Relaxed surfaces of ScAl (Pm-3m)

Miller indices refer to the conventional cell with roughly a = 3.4 Å. A slab's termination, or an adsorbate's site, needn't be the most stable one. Unless it was free, the lattice is the bulk crystal's, which may come from another functional.

A (110) slab (14 Al and 14 Sc atoms), relaxed in r2SCAN:
28
Lattice="5.8373 0 0 1.9458 5.5035 0 0 0 29.1985" pbc="T T F"
Sc 3.53 2.502 7.142
Sc 0.093 0.071 7.404
Al 6.449 2.892 7.465
Al 4.872 5.123 7.465
Al 5.018 1.816 9.627
Al 3.38 4.133 9.627
Sc 2.086 1.48 9.755
Sc 6.288 4.452 9.966
Sc 4.387 3.107 12.142
Sc 0.301 0.218 12.179
Al 3.214 0.466 12.237
Al 1.505 2.882 12.237
Sc 6.183 4.377 14.459
Al 4.97 1.711 14.61
Al 3.264 4.122 14.61
Sc 2.038 1.446 14.709
Sc 0.088 0.068 16.934
Al 6.635 2.926 16.932
Al 4.966 5.288 16.932
Sc 3.751 2.658 17.13
Sc 1.908 1.354 19.198
Sc 5.511 3.902 19.441
Al 4.856 1.02 19.529
Al 2.576 4.246 19.529
Al 6.336 2.027 21.705
Sc 3.499 2.479 21.736
Al 4.018 5.305 21.705
Sc 6.938 4.912 22.037

A (100) slab (5 Al and 5 Sc atoms), relaxed in r2SCAN with the first 4 atoms held:
10
Lattice="3.3702 0 0 0 3.3702 0 0 0 30.0658" pbc="T T F"
Sc 0 0 12.505
Al 1.685 1.685 14.19
Sc 0 0 15.875
Al 1.685 1.685 17.561
Al 1.685 1.685 7.563
Sc 0 0 9.093
Al 1.685 1.685 10.795
Sc 0 0 19.233
Al 1.685 1.685 20.966
Sc 0 0 22.598

A (211) slab (11 Al and 11 Sc atoms), relaxed in r2SCAN:
22
Lattice="4.7662 0 0 0 5.8373 0 0 0 28.6587" pbc="T T F"
Sc 0 0.061 7.505
Al 0 2.988 7.698
Al 2.383 1.248 8.615
Sc 2.383 4.177 8.746
Al 0 4.738 10.201
Sc 0 1.811 10.279
Al 2.383 2.981 11.492
Sc 2.383 0.046 11.554
Sc 0 3.888 12.943
Al 0 0.952 13.005
Sc 2.383 1.946 14.329
Al 2.383 4.864 14.329
Sc 0 0.003 15.715
Al 0 2.94 15.654
Sc 2.383 3.846 17.104
Al 2.383 0.91 17.167
Sc 0 2.08 18.38
Al 0 4.991 18.457
Sc 2.383 5.552 19.913
Al 2.383 2.644 20.044
Al 0 0.903 20.961
Sc 0 3.83 21.154

A (210) slab (20 Al and 20 Sc atoms), relaxed in r2SCAN with the first 18 atoms held:
40
Lattice="3.3702 0 0 0 15.0719 0 0 0 29.9719" pbc="T T F"
Al 1.685 5.275 11.972
Al 1.685 12.811 11.972
Sc 0 0 12.725
Sc 0 7.536 12.725
Al 1.685 2.261 13.479
Al 1.685 9.797 13.479
Sc 0 4.522 14.232
Sc 0 12.058 14.232
Al 1.685 6.782 14.986
Al 1.685 14.318 14.986
Sc 0 1.507 15.74
Sc 0 9.043 15.74
Al 1.685 3.768 16.493
Al 1.685 11.304 16.493
Sc 0 6.029 17.247
Sc 0 13.565 17.247
Al 1.685 0.754 18
Al 1.685 8.29 18
Al 1.685 14.317 7.648
Sc 0 1.509 7.997
Sc 0 9.151 8.291
Al 1.685 11.408 8.633
Al 1.685 3.618 8.991
Sc 0 5.904 9.598
Sc 0 13.473 9.764
Al 1.685 0.737 10.304
Al 1.685 8.181 10.412
Sc 0 10.539 11.15
Sc 0 2.967 11.278
Sc 0 3.062 18.694
Sc 0 10.561 18.822
Al 1.685 12.919 19.56
Al 1.685 5.292 19.668
Sc 0 7.628 20.208
Sc 0 0.125 20.374
Al 1.685 2.411 20.98
Al 1.685 9.692 21.339
Sc 0 11.949 21.681
Sc 0 4.52 21.974
Al 1.685 6.784 22.324
